Relaxed structures from a DFT study of Zn on Ga's site at the As core of the 30° Shockley partial in GaAs (F-43m)

They can include metastable forms and reference structures, such as a clean host or a free molecule. Learned potentials proposed many of the starting structures, and made any amorphous part.

The defect in the dipole's cell (As288Ga287Zn, charge -1), relaxed in r2SCAN:
576
Lattice="21.4436 -19.6645 0.9696 20.3312 19.6645 -0.8532 0 0 16.0337" pbc="T T T"
As 12.492 9.403 -0.358
Ga 28.722 10.227 -0.286
As 17.192 6.131 -0.182
As 24.15 6.122 -0.152
Ga 19.511 6.939 -0.151
Ga 26.455 6.937 -0.205
As 19.487 9.393 -0.164
As 26.426 9.389 -0.209
Ga 14.824 10.212 -0.232
Ga 21.802 10.206 -0.158
As 14.854 12.674 -0.206
As 21.913 2.851 -0.071
Ga 17.26 3.679 -0.12
Ga 24.216 3.67 -0.098
As 21.804 12.661 -0.122
Ga 17.185 13.486 -0.132
Ga 24.114 13.478 -0.15
As 24.137 15.931 -0.076
Ga 22.024 0.398 0.046
As 17.251 15.943 -0.047
Ga 19.582 16.778 -0.02
As 12.97 -0.464 0.145
Ga 15.211 0.414 0.053
Ga 26.861 -2.858 0.236
Ga 12.991 -2.917 0.285
As 31.642 -3.584 0.394
Ga 10.73 -6.298 0.471
Ga 31.623 -6.066 0.494
As 10.758 -3.891 0.48
As 8.392 -7.005 0.597
Ga 6.099 -2.898 0.721
Ga 33.999 -2.806 0.86
As 6.135 -0.431 0.856
Ga 3.901 0.445 0.963
As 41.223 -0.424 1.098
Ga 38.935 0.411 1.159
As 4.213 2.886 1.194
As 34.161 -0.364 1.278
Ga 6.581 3.674 1.288
As 6.649 6.14 1.369
Ga 34.488 3.748 1.505
As 34.526 6.191 1.535
Ga 9.004 6.929 1.591
Ga 11.326 10.255 1.62
As 11.415 2.82 1.715
As 32.189 2.996 1.674
As 13.68 6.125 1.729
Ga 29.907 6.998 1.672
As 29.891 9.437 1.694
As 9.575 -0.604 1.769
Ga 13.713 3.659 1.787
Ga 27.678 3.679 1.85
As 27.621 6.136 1.79
Ga 16.002 6.94 1.806
As 15.998 9.399 1.785
As 22.96 9.389 1.842
Ga 18.321 10.211 1.838
Ga 25.269 10.204 1.804
As 25.263 12.654 1.835
As 18.431 2.857 1.912
As 25.381 2.856 1.91
Ga 20.741 3.669 1.921
As 20.677 6.122 1.862
Ga 22.989 6.936 1.853
As 18.338 12.668 1.874
Ga 20.658 13.487 1.893
As 23.219 -0.421 2.048
As 30.042 -0.407 1.954
Ga 25.518 0.403 2.009
As 20.71 15.943 1.977
Ga 23.026 16.776 1.958
As 16.275 -0.414 2.115
Ga 11.764 0.426 2.063
Ga 18.571 0.408 2.07
As 18.728 -16.789 2.207
Ga 21.041 -15.959 2.173
As 21.108 -13.504 2.249
As 21.044 -3.687 2.191
Ga 16.407 -2.865 2.217
Ga 23.356 -2.872 2.192
Ga 16.499 -12.669 2.311
Ga 23.432 -12.688 2.26
As 16.503 -10.22 2.334
As 23.453 -10.23 2.288
Ga 18.813 -9.406 2.29
Ga 25.78 -9.418 2.333
As 18.79 -6.954 2.274
As 25.769 -6.959 2.306
Ga 21.103 -6.14 2.257
As 14.116 -3.704 2.308
As 28.052 -3.677 2.284
Ga 30.373 -2.82 2.32
Ga 14.157 -6.155 2.352
Ga 28.095 -6.134 2.377
Ga 9.557 -2.989 2.408
Ga 32.169 0.656 2.377
As 30.448 -10.255 2.48
Ga 11.876 -9.437 2.467
As 11.862 -6.995 2.497
As 32.793 -6.931 2.534
Ga 7.234 -6.194 2.616
As 7.253 -3.752 2.671
Ga 7.466 0.447 2.744
Ga 35.134 -6.149 2.756
As 35.19 -3.69 2.842
Ga 37.546 -2.889 2.937
As 2.834 -0.425 2.975
Ga 0.551 0.42 3.035
As 37.789 -0.435 3.146
Ga 35.507 0.367 3.243
As 7.807 2.83 3.239
As 35.615 2.857 3.459
Zn 10.167 3.575 3.636
As 10.161 6.048 3.596
Ga 33.379 6.991 3.56
As 12.497 9.41 3.648
Ga 31.082 3.848 3.689
As 31.05 6.263 3.679
Ga 12.453 6.932 3.696
Ga 28.736 10.227 3.719
As 14.916 2.857 3.846
As 28.84 2.862 3.841
As 17.184 6.123 3.825
Ga 26.463 6.949 3.8
As 19.487 9.392 3.844
As 26.431 9.4 3.797
Ga 14.822 10.222 3.776
As 14.847 12.686 3.806
As 21.916 2.853 3.934
Ga 17.238 3.667 3.894
Ga 24.217 3.67 3.908
As 24.158 6.125 3.854
Ga 19.504 6.935 3.858
Ga 21.803 10.209 3.85
As 21.816 12.666 3.884
Ga 17.178 13.489 3.881
Ga 24.129 13.488 3.857
As 24.181 15.946 3.93
Ga 22.059 0.402 4.043
Ga 28.912 0.381 3.979
As 17.234 15.945 3.974
Ga 19.562 16.776 3.995
As 19.765 -0.418 4.064
As 26.627 -0.421 4.057
Ga 15.046 0.415 4.086
As 22.182 -16.783 4.171
Ga 17.577 -15.964 4.23
Ga 24.514 -15.958 4.181
As 17.577 -3.69 4.218
As 24.531 -3.693 4.22
Ga 19.878 -2.869 4.185
As 12.725 -0.428 4.195
As 17.64 -13.505 4.297
As 24.589 -13.501 4.266
Ga 19.952 -12.685 4.262
Ga 26.928 -12.693 4.33
As 19.967 -10.228 4.291
Ga 22.286 -9.414 4.289
As 15.328 -6.964 4.34
As 22.268 -6.958 4.271
Ga 17.632 -6.141 4.279
Ga 24.589 -6.147 4.295
Ga 12.94 -2.87 4.298
Ga 26.849 -2.866 4.253
As 13.05 -10.239 4.438
As 26.955 -10.227 4.35
Ga 15.35 -9.411 4.351
As 29.298 -6.93 4.408
As 31.659 -3.581 4.399
Ga 29.29 -9.406 4.459
Ga 10.671 -6.133 4.487
Ga 31.629 -6.065 4.5
As 10.637 -3.656 4.5
As 8.384 -6.99 4.604
Ga 6.169 -2.896 4.725
As 6.415 -0.439 4.819
Ga 34.04 -2.844 4.853
Ga 4.092 0.418 4.94
Ga 32.255 0.651 4.859
As 41.152 -0.424 5.128
Ga 38.865 0.415 5.202
As 4.243 2.873 5.203
Ga 6.602 3.659 5.221
As 34.379 -0.43 5.274
As 6.657 6.129 5.36
Ga 34.51 3.754 5.484
As 34.535 6.194 5.543
Ga 9.004 6.936 5.529
As 32.227 2.976 5.637
Ga 11.326 10.257 5.621
As 11.39 2.773 5.706
As 13.667 6.105 5.725
Ga 29.902 7.007 5.709
As 29.889 9.444 5.714
Ga 13.701 3.633 5.827
Ga 27.669 3.684 5.828
As 27.616 6.14 5.798
Ga 15.993 6.928 5.811
As 15.994 9.391 5.789
As 22.959 9.387 5.85
Ga 18.319 10.204 5.844
Ga 25.268 10.199 5.814
As 25.258 12.648 5.849
As 30.242 -0.349 5.948
As 18.436 2.857 5.915
As 25.374 2.856 5.919
Ga 20.745 3.669 5.926
As 20.679 6.122 5.867
Ga 22.99 6.934 5.857
As 18.341 12.662 5.878
Ga 20.661 13.485 5.896
Ga 18.589 0.408 6.042
Ga 25.481 0.402 6.047
As 20.717 15.942 5.974
Ga 23.033 16.782 5.952
As 16.299 -0.42 6.059
As 23.192 -0.424 6.075
As 18.714 -16.787 6.22
Ga 21.032 -15.957 6.186
As 21.04 -3.688 6.205
Ga 16.409 -2.87 6.21
Ga 23.351 -2.874 6.204
As 21.104 -13.501 6.26
Ga 16.505 -12.666 6.317
Ga 23.427 -12.681 6.268
As 16.505 -10.217 6.347
As 23.454 -10.224 6.296
Ga 18.814 -9.405 6.301
Ga 25.783 -9.411 6.341
As 18.789 -6.953 6.287
As 25.777 -6.95 6.314
Ga 14.161 -6.158 6.345
Ga 21.101 -6.141 6.269
As 14.118 -3.708 6.283
As 28.075 -3.658 6.289
Ga 30.401 -2.783 6.319
Ga 11.649 0.412 6.289
Ga 11.876 -9.44 6.441
As 11.864 -7 6.436
Ga 28.106 -6.12 6.384
As 30.448 -10.25 6.494
As 32.789 -6.93 6.546
Ga 7.229 -6.209 6.634
Ga 9.526 -2.996 6.627
As 7.228 -3.771 6.716
Ga 35.129 -6.146 6.776
As 35.175 -3.687 6.879
As 2.869 -0.417 6.914
Ga 7.359 0.442 6.944
Ga 37.526 -2.877 6.958
Ga 0.581 0.421 6.992
As 37.705 -0.417 7.202
As 9.527 -0.606 7.257
Ga 35.41 0.445 7.334
As 7.767 2.86 7.271
As 35.599 2.903 7.48
Ga 10.176 3.59 7.618
As 10.153 6.077 7.595
Ga 33.371 6.996 7.566
Ga 31.084 3.73 7.674
As 31.069 6.182 7.677
Ga 12.485 6.925 7.7
As 12.492 9.404 7.654
Ga 28.722 10.226 7.731
As 28.812 2.886 7.839
As 17.192 6.131 7.831
Ga 26.455 6.937 7.811
As 26.426 9.389 7.807
Ga 14.825 10.212 7.781
As 14.854 12.674 7.81
Ga 28.999 0.441 7.912
As 14.956 2.851 7.856
As 21.912 2.85 7.944
Ga 17.261 3.679 7.902
Ga 24.216 3.67 7.918
As 24.15 6.122 7.864
Ga 19.511 6.939 7.865
As 19.487 9.393 7.852
Ga 21.802 10.207 7.859
As 21.805 12.662 7.894
Ga 17.185 13.486 7.884
Ga 24.115 13.479 7.867
As 24.14 15.933 7.942
As 26.699 -0.409 8.033
As 17.251 15.943 7.97
Ga 19.582 16.777 7.997
As 19.724 -0.417 8.082
Ga 15.217 0.414 8.075
Ga 22.024 0.398 8.062
As 22.189 -16.784 8.173
Ga 17.578 -15.959 8.246
Ga 24.52 -15.959 8.179
As 17.561 -3.686 8.228
As 24.542 -3.686 8.226
Ga 19.866 -2.868 8.195
As 12.976 -0.464 8.169
As 17.639 -13.502 8.309
As 24.591 -13.502 8.266
Ga 19.952 -12.684 8.273
Ga 26.933 -12.704 8.322
As 19.971 -10.227 8.3
Ga 22.289 -9.412 8.298
As 22.274 -6.956 8.278
Ga 17.62 -6.139 8.289
Ga 24.595 -6.141 8.301
Ga 12.992 -2.919 8.308
Ga 26.861 -2.858 8.254
As 13.028 -10.219 8.446
As 26.954 -10.235 8.356
Ga 15.338 -9.41 8.359
As 15.313 -6.959 8.351
As 29.293 -6.933 8.42
As 31.642 -3.584 8.412
Ga 29.286 -9.408 8.467
Ga 10.731 -6.301 8.487
Ga 31.623 -6.067 8.511
As 10.758 -3.894 8.494
As 8.393 -7.006 8.613
Ga 6.103 -2.896 8.737
Ga 33.998 -2.807 8.877
As 6.144 -0.424 8.873
Ga 3.906 0.443 8.982
As 41.223 -0.424 9.116
Ga 38.934 0.411 9.177
As 4.224 2.885 9.216
As 34.161 -0.364 9.295
Ga 6.593 3.682 9.269
As 6.64 6.141 9.382
Ga 34.487 3.748 9.521
As 34.526 6.19 9.552
Ga 8.99 6.921 9.566
Ga 11.328 10.25 9.632
As 11.43 2.808 9.708
As 32.188 2.996 9.691
As 13.687 6.127 9.736
Ga 29.908 6.997 9.688
As 29.891 9.436 9.711
As 9.585 -0.62 9.782
Ga 13.745 3.669 9.817
As 27.621 6.135 9.807
Ga 16.013 6.941 9.821
As 15.998 9.399 9.8
Ga 25.27 10.203 9.821
As 18.437 2.855 9.929
As 25.382 2.856 9.926
Ga 20.746 3.67 9.938
Ga 27.678 3.679 9.866
As 20.678 6.123 9.878
Ga 22.99 6.936 9.869
As 22.96 9.389 9.859
Ga 18.322 10.211 9.854
As 18.339 12.668 9.891
As 25.264 12.654 9.852
Ga 20.658 13.487 9.91
As 30.041 -0.407 9.971
Ga 25.519 0.403 10.025
As 20.71 15.943 9.993
Ga 23.027 16.776 9.975
As 16.282 -0.418 10.134
As 23.219 -0.421 10.064
Ga 11.771 0.397 10.098
Ga 18.578 0.407 10.088
As 18.728 -16.789 10.225
Ga 21.041 -15.959 10.192
As 21.044 -3.687 10.207
Ga 16.411 -2.869 10.235
Ga 23.356 -2.872 10.208
As 21.108 -13.504 10.267
Ga 16.499 -12.67 10.327
Ga 23.431 -12.688 10.275
As 23.452 -10.23 10.305
Ga 18.813 -9.407 10.306
Ga 25.779 -9.419 10.347
As 18.791 -6.955 10.29
As 25.769 -6.96 10.323
Ga 21.103 -6.14 10.273
As 14.12 -3.708 10.326
As 28.051 -3.677 10.302
Ga 30.372 -2.82 10.338
As 16.503 -10.22 10.35
Ga 14.158 -6.159 10.37
Ga 28.093 -6.134 10.396
Ga 9.559 -3.006 10.426
Ga 32.168 0.655 10.392
As 30.449 -10.262 10.5
Ga 11.876 -9.439 10.484
As 11.862 -6.997 10.513
As 32.792 -6.936 10.551
Ga 7.235 -6.197 10.632
As 7.252 -3.754 10.687
Ga 35.133 -6.152 10.773
Ga 7.495 0.418 10.763
As 35.189 -3.693 10.859
Ga 37.545 -2.891 10.953
As 2.834 -0.424 10.991
Ga 0.55 0.42 11.052
As 37.787 -0.437 11.162
Ga 35.505 0.367 11.26
As 7.799 2.83 11.273
As 35.614 2.857 11.476
Ga 10.178 3.581 11.633
As 10.163 6.069 11.613
Ga 33.378 6.99 11.577
Ga 31.082 3.848 11.706
As 31.049 6.263 11.696
Ga 12.492 6.924 11.717
As 12.492 9.402 11.666
Ga 28.736 10.226 11.735
As 17.188 6.123 11.843
Ga 26.463 6.949 11.816
As 26.432 9.4 11.814
Ga 14.823 10.216 11.793
As 14.845 12.681 11.822
As 14.93 2.852 11.866
As 28.84 2.862 11.858
Ga 17.254 3.668 11.913
Ga 24.22 3.671 11.925
As 24.158 6.125 11.871
Ga 19.508 6.936 11.875
As 19.488 9.392 11.861
Ga 21.805 10.21 11.867
As 21.816 12.667 11.901
Ga 17.177 13.487 11.898
Ga 24.13 13.489 11.874
As 24.183 15.947 11.947
Ga 28.912 0.381 11.996
As 21.92 2.853 11.951
As 17.233 15.943 11.99
Ga 19.561 16.774 12.011
As 19.77 -0.42 12.082
As 26.626 -0.421 12.074
Ga 15.058 0.408 12.107
Ga 22.062 0.402 12.06
As 22.186 -16.783 12.188
Ga 17.575 -15.964 12.246
Ga 24.519 -15.955 12.199
As 17.58 -3.693 12.235
As 24.531 -3.693 12.237
Ga 19.881 -2.871 12.202
As 12.734 -0.437 12.221
As 17.64 -13.505 12.314
As 24.588 -13.5 12.284
Ga 19.952 -12.685 12.279
Ga 26.925 -12.691 12.348
As 19.967 -10.228 12.308
Ga 22.285 -9.413 12.305
As 22.267 -6.958 12.287
Ga 17.633 -6.144 12.296
Ga 24.588 -6.147 12.311
Ga 12.943 -2.883 12.318
Ga 26.848 -2.865 12.27
As 26.953 -10.227 12.367
Ga 15.351 -9.414 12.367
As 15.33 -6.967 12.357
As 29.298 -6.936 12.425
As 31.658 -3.584 12.416
As 13.05 -10.239 12.455
Ga 29.289 -9.413 12.478
Ga 10.672 -6.138 12.505
Ga 31.629 -6.068 12.517
As 10.638 -3.66 12.52
As 8.385 -6.991 12.621
Ga 6.172 -2.897 12.74
As 6.418 -0.435 12.836
Ga 34.039 -2.846 12.87
Ga 32.254 0.65 12.877
Ga 4.092 0.418 12.955
As 41.15 -0.425 13.143
Ga 38.863 0.414 13.218
As 4.252 2.874 13.218
As 34.377 -0.431 13.291
Ga 6.608 3.672 13.285
As 6.651 6.136 13.384
Ga 34.509 3.753 13.501
As 34.534 6.194 13.56
Ga 8.996 6.92 13.588
Ga 11.328 10.252 13.644
As 11.383 2.787 13.736
As 32.226 2.976 13.654
Ga 29.902 7.007 13.727
As 29.889 9.444 13.731
Ga 13.723 3.644 13.837
Ga 27.669 3.684 13.845
As 13.674 6.11 13.755
As 27.616 6.14 13.815
Ga 16.004 6.931 13.832
As 15.995 9.392 13.808
Ga 25.268 10.199 13.83
As 18.443 2.855 13.933
As 25.375 2.856 13.937
Ga 20.75 3.669 13.943
As 20.68 6.122 13.885
Ga 22.991 6.934 13.874
As 22.959 9.387 13.867
Ga 18.32 10.205 13.862
As 25.258 12.648 13.867
As 18.341 12.663 13.895
Ga 20.661 13.486 13.913
As 30.242 -0.35 13.964
As 20.716 15.942 13.991
Ga 23.033 16.782 13.968
As 16.305 -0.423 14.079
As 23.193 -0.424 14.093
Ga 18.594 0.406 14.058
Ga 25.482 0.402 14.065
As 18.713 -16.787 14.236
Ga 21.03 -15.957 14.201
As 21.041 -3.689 14.223
Ga 16.412 -2.874 14.227
Ga 23.352 -2.874 14.221
As 21.103 -13.501 14.276
Ga 16.505 -12.667 14.334
Ga 23.426 -12.679 14.287
As 23.453 -10.222 14.313
Ga 18.814 -9.406 14.319
As 18.789 -6.954 14.305
As 25.777 -6.95 14.331
Ga 21.101 -6.141 14.286
As 14.122 -3.714 14.301
As 28.075 -3.658 14.305
Ga 30.401 -2.783 14.335
Ga 11.629 0.388 14.296
As 16.505 -10.218 14.364
Ga 25.782 -9.41 14.36
Ga 14.163 -6.163 14.362
Ga 28.106 -6.121 14.4
As 30.451 -10.263 14.509
Ga 11.876 -9.441 14.458
As 11.865 -7.001 14.455
As 32.789 -6.934 14.563
Ga 9.525 -3.001 14.646
Ga 7.229 -6.21 14.651
As 7.227 -3.772 14.733
Ga 35.128 -6.149 14.794
As 35.174 -3.689 14.895
As 2.867 -0.417 14.929
Ga 37.525 -2.879 14.975
Ga 0.58 0.421 15.006
Ga 7.351 0.445 14.968
As 37.705 -0.418 15.218
As 9.516 -0.611 15.278
As 7.766 2.858 15.313
Ga 35.41 0.444 15.35
As 35.598 2.902 15.497
As 10.152 6.073 15.636
Ga 33.371 6.996 15.584
Ga 10.179 3.583 15.686
Ga 31.084 3.73 15.692
As 31.069 6.182 15.694
Ga 12.483 6.925 15.733
Ga 28.999 0.441 15.929
As 14.954 2.852 15.871
As 28.812 2.886 15.856
As 19.724 -0.417 16.1
As 26.699 -0.409 16.05
As 22.188 -16.784 16.184
Ga 24.518 -15.956 16.196
As 17.562 -3.686 16.246
As 24.542 -3.685 16.243
Ga 19.866 -2.868 16.212
Ga 17.578 -15.959 16.262
As 17.639 -13.501 16.326
As 24.592 -13.5 16.283
Ga 19.952 -12.684 16.291
As 19.971 -10.227 16.317
Ga 22.289 -9.411 16.316
As 22.274 -6.956 16.296
Ga 17.62 -6.139 16.307
Ga 24.595 -6.141 16.319
Ga 26.933 -12.701 16.358
As 26.955 -10.233 16.373
Ga 15.339 -9.411 16.377
As 15.313 -6.96 16.369
As 29.294 -6.934 16.433
As 13.028 -10.219 16.464
Ga 29.287 -9.41 16.485
